Relaxed structures from a DFT study of WOCl4 adsorbed on Si(100)-(2×1), with one Cl on each dimer atom

They can include metastable forms and reference structures, such as a clean host or a free molecule. Learned potentials proposed many of the starting structures, and made any amorphous part.

A slab (Cl12H16OSi56W), relaxed in r2SCAN+rVV10 with the first 32 atoms held:
86
Lattice="10.8715 0 0 0 10.8715 0 0 0 32" pbc="T T F"
H 0.805 0.805 5.004
H 6.24 0.804 5
H 1.913 1.913 5.004
H 7.35 1.914 5
H 3.523 3.523 5.004
H 8.958 3.522 5
H 4.63 4.63 5.004
H 10.068 4.632 5
H 0.804 6.24 5
H 6.241 6.241 5.004
H 7.348 7.348 5.004
H 1.914 7.35 5
H 3.522 8.958 5
H 8.959 8.959 5.004
H 4.632 10.068 5
H 10.066 10.066 5.004
Si 0 0 5.927
Si 5.436 0 5.927
Si 2.718 2.718 5.927
Si 8.154 2.718 5.927
Si 0 5.436 5.927
Si 5.436 5.436 5.927
Si 2.718 8.154 5.927
Si 8.154 8.154 5.927
Si 4.077 1.359 7.286
Si 9.513 1.359 7.286
Si 1.359 4.077 7.286
Si 6.795 4.077 7.286
Si 4.077 6.795 7.286
Si 9.513 6.795 7.286
Si 1.359 9.513 7.286
Si 6.795 9.513 7.286
Si 8.131 0.025 8.642
Si 5.457 2.698 8.643
Si 10.847 2.74 8.642
Si 8.174 5.415 8.644
Si 2.698 5.458 8.643
Si 0.025 8.132 8.642
Si 5.415 8.174 8.643
Si 2.74 10.847 8.642
Si 1.355 1.355 9.914
Si 4.079 4.08 9.926
Si 6.793 6.793 9.926
Si 9.517 9.517 9.914
Si 6.795 1.363 10.079
Si 9.51 4.077 10.079
Si 1.362 6.795 10.079
Si 4.077 9.51 10.079
Si 0 0 11.242
Si 2.713 2.713 11.23
Si 8.159 8.159 11.231
Si 5.436 5.436 11.259
Si 5.436 0.001 11.471
Si 8.149 2.723 11.481
Si 0 5.436 11.471
Si 2.723 8.149 11.481
Si 9.578 1.295 12.722
Si 4.005 1.427 12.712
Si 1.427 4.005 12.712
Si 6.726 4.146 12.747
Si 4.146 6.727 12.746
Si 9.446 6.867 12.712
Si 6.868 9.447 12.712
Si 1.294 9.578 12.722
Si 2.213 0.504 13.933
Si 0.504 2.213 13.933
Si 4.926 3.206 13.947
Si 3.205 4.928 13.948
Si 7.667 5.946 13.949
Si 5.946 7.668 13.948
Si 10.368 8.659 13.934
Si 8.659 10.369 13.934
Cl 5.45 2.545 15.827
Cl 8.327 5.421 15.829
Cl 2.543 5.454 15.827
Cl 5.422 8.327 15.828
Cl 2.688 0.015 15.876
Cl 0.016 2.688 15.876
Cl 10.856 8.186 15.877
Cl 8.185 10.857 15.876
O 5.437 5.438 16.952
W 5.437 5.429 18.623
Cl 6.95 3.786 19.123
Cl 3.924 7.066 19.14
Cl 3.806 3.921 19.16
Cl 7.068 6.93 19.176

A slab (Cl12H16OSi56W), relaxed in r2SCAN+rVV10 with the first 32 atoms held:
86
Lattice="10.8715 0 0 0 10.8715 0 0 0 32" pbc="T T F"
H 0.805 0.805 5.004
H 6.24 0.804 5
H 1.913 1.913 5.004
H 7.35 1.914 5
H 3.523 3.523 5.004
H 8.958 3.522 5
H 4.63 4.63 5.004
H 10.068 4.632 5
H 0.804 6.24 5
H 6.241 6.241 5.004
H 7.348 7.348 5.004
H 1.914 7.35 5
H 3.522 8.958 5
H 8.959 8.959 5.004
H 4.632 10.068 5
H 10.066 10.066 5.004
Si 0 0 5.927
Si 5.436 0 5.927
Si 2.718 2.718 5.927
Si 8.154 2.718 5.927
Si 0 5.436 5.927
Si 5.436 5.436 5.927
Si 2.718 8.154 5.927
Si 8.154 8.154 5.927
Si 4.077 1.359 7.286
Si 9.513 1.359 7.286
Si 1.359 4.077 7.286
Si 6.795 4.077 7.286
Si 4.077 6.795 7.286
Si 9.513 6.795 7.286
Si 1.359 9.513 7.286
Si 6.795 9.513 7.286
Si 8.132 0.022 8.643
Si 5.456 2.698 8.643
Si 10.85 2.741 8.644
Si 8.176 5.413 8.64
Si 2.697 5.457 8.645
Si 0.024 8.13 8.642
Si 5.413 8.176 8.644
Si 2.741 10.85 8.64
Si 1.365 1.361 9.92
Si 4.077 4.077 9.928
Si 6.793 6.789 9.919
Si 9.515 9.511 9.918
Si 6.793 1.361 10.076
Si 9.512 4.081 10.077
Si 1.359 6.795 10.08
Si 4.073 9.513 10.077
Si 8.156 8.145 11.234
Si 0.009 10.869 11.234
Si 2.719 2.717 11.252
Si 5.437 5.435 11.251
Si 5.429 0.004 11.47
Si 8.149 2.725 11.47
Si -0.001 5.438 11.479
Si 2.716 8.155 11.479
Si 9.588 1.3 12.699
Si 4.012 1.426 12.737
Si 1.422 4.011 12.73
Si 6.728 4.143 12.737
Si 4.143 6.732 12.73
Si 9.444 6.863 12.731
Si 6.854 9.438 12.699
Si 1.291 9.582 12.731
Si 2.212 0.505 13.948
Si 0.498 2.213 13.942
Si 3.218 4.936 13.943
Si 7.649 5.942 13.948
Si 5.941 7.655 13.942
Si 10.361 8.664 13.946
Si 8.649 10.376 13.883
Si 4.929 3.225 13.954
Cl 8.008 0.144 15.748
Cl 2.704 0.01 15.885
Cl 5.407 2.747 15.897
Cl 10.846 2.694 15.872
Cl 2.714 5.44 15.873
Cl 8.144 5.45 15.885
Cl 5.459 8.179 15.872
Cl 10.848 8.177 15.882
Cl 8.24 8.543 18.468
Cl 10.479 10.785 18.469
Cl 8.24 2.138 18.604
Cl 6.013 10.779 18.603
W 8.266 10.756 19.045
O 8.316 10.705 20.714
